Relaxed structures: Ccce AuSn4(010) on Fm-3m MgO(100)

1 cell of AuSn4(010) on 5 of MgO(100), with [100] along [01-3]; the film is strained by +1.6% and +1.3% in the plane and −1.6% along its normal. The learned potential PET-MAD placed the film on the substrate, for up to three pairs of terminations. DFT then relaxed up to 6 Å on each side of the interface, with the rest of the substrate held and the rest of the film rigid, and the same atoms of each slab alone.

The interface (4 Au, 45 Mg, 45 O and 16 Sn atoms), relaxed in r2SCAN+rVV10:
110
Lattice="2.9591 5.9181 0 -5.9181 2.9591 0 0 0 43.2" pbc="T T F"
O -1.482 1.479 7.037
O -4.441 4.438 7.037
O -1.482 4.438 7.037
O 1.477 4.438 7.037
O -1.482 7.397 7.037
Mg -2.962 2.959 7.053
Mg -0.003 2.959 7.053
Mg -2.962 5.918 7.053
Mg -0.003 5.918 7.053
Mg 2.956 5.918 7.053
Mg -1.482 1.479 9.141
Mg -4.441 4.439 9.141
Mg -1.482 4.439 9.141
Mg 1.477 4.439 9.141
Mg -1.482 7.397 9.141
O -2.962 2.958 9.16
O -0.003 2.959 9.16
O -2.962 5.918 9.16
O -0.003 5.918 9.16
O 2.956 5.918 9.16
Mg -2.961 2.959 11.236
Mg -0.002 2.959 11.236
Mg -2.961 5.918 11.236
Mg -0.002 5.918 11.236
Mg 2.957 5.918 11.236
O -1.481 1.479 11.253
O -4.44 4.438 11.253
O -1.481 4.438 11.253
O 1.478 4.438 11.253
O -1.481 7.397 11.253
O 0 0 13.336
Mg -1.48 1.48 13.336
O -2.959 2.959 13.336
O 0 2.959 13.336
Mg -4.439 4.439 13.336
Mg -1.48 4.439 13.336
Mg 1.48 4.439 13.336
O -2.959 5.918 13.336
O 0 5.918 13.336
Mg -1.48 7.398 13.336
Mg 0 0 15.428
O -1.48 1.48 15.428
Mg -2.959 2.959 15.428
Mg 0 2.959 15.428
O -4.439 4.439 15.428
O -1.48 4.439 15.428
O 1.48 4.439 15.428
Mg -2.959 5.918 15.428
Mg 0 5.918 15.428
O -1.48 7.398 15.428
O 0 0 17.521
Mg -1.48 1.48 17.521
O -2.959 2.959 17.521
O 0 2.959 17.521
Mg -4.439 4.439 17.521
Mg -1.48 4.439 17.521
Mg 1.48 4.439 17.521
O -2.959 5.918 17.521
O 0 5.918 17.521
Mg -1.48 7.398 17.521
O -1.479 1.478 19.622
Mg -2.958 2.958 19.621
Mg 0.001 2.957 19.622
O -4.438 4.436 19.622
O -1.478 4.437 19.622
O 1.481 4.436 19.622
Mg -2.959 5.915 19.621
Mg 0.002 5.916 19.621
Mg 2.959 5.917 19.621
O -1.479 7.396 19.622
Mg -1.48 1.476 21.726
O -2.958 2.955 21.722
O 0.001 2.954 21.722
Mg -4.437 4.434 21.726
Mg -1.478 4.436 21.727
Mg 1.482 4.435 21.727
O -2.958 5.913 21.723
O 0.003 5.915 21.723
Mg -1.478 7.393 21.718
O -2.959 8.875 21.723
Mg -2.958 2.959 23.821
Mg 0.005 2.955 23.811
O -4.44 4.432 23.848
O -1.476 4.431 23.839
O 1.482 4.433 23.84
Mg -2.957 5.91 23.826
Mg 0.005 5.912 23.826
Mg 2.955 5.91 23.82
O -1.477 7.393 23.818
O -1.478 1.479 23.852
Au -1.374 7.126 26.576
Sn -1.812 1.946 27.147
Sn -5.066 3.729 27.145
Sn -0.623 4.612 27.101
Sn -3.88 6.382 27.228
Sn 0.584 1.229 30.014
Sn -2.857 1.691 29.97
Sn -0.392 4.141 29.989
Sn -2.833 6.641 30.003
Au -2.861 4.157 31.474
Au 1.577 5.636 31.48
Sn -1.353 2.199 32.988
Sn -4.82 2.649 32.966
Sn 1.557 3.164 32.992
Sn -0.897 5.675 32.966
Sn -2.407 1.834 35.787
Sn -0.745 5.174 35.849
Sn -3.325 6.466 35.798
Sn -4.985 3.122 35.852
Au 0.094 2.669 36.155

The strained slab of Ccce AuSn4(010) alone (4 Au and 16 Sn atoms), relaxed in r2SCAN+rVV10:
20
Lattice="2.9591 5.9181 0 -5.9181 2.9591 0 0 0 22.4" pbc="T T F"
Au -1.347 7.016 6.519
Sn -5.136 3.596 6.838
Sn -0.516 4.518 6.837
Sn -1.805 1.93 6.938
Sn -3.848 6.185 6.938
Sn -2.84 1.593 9.738
Sn -0.349 4.031 9.717
Sn -5.304 4.097 9.716
Sn -2.813 6.536 9.738
Au -2.826 4.064 11.207
Au 1.611 5.543 11.213
Sn -1.319 2.106 12.721
Sn -4.785 2.555 12.699
Sn -0.863 5.581 12.699
Sn -4.327 6.03 12.725
Sn -2.372 1.741 15.521
Sn -3.29 6.373 15.531
Sn -4.951 3.028 15.585
Sn -0.71 5.08 15.582
Au 0.129 2.575 15.888
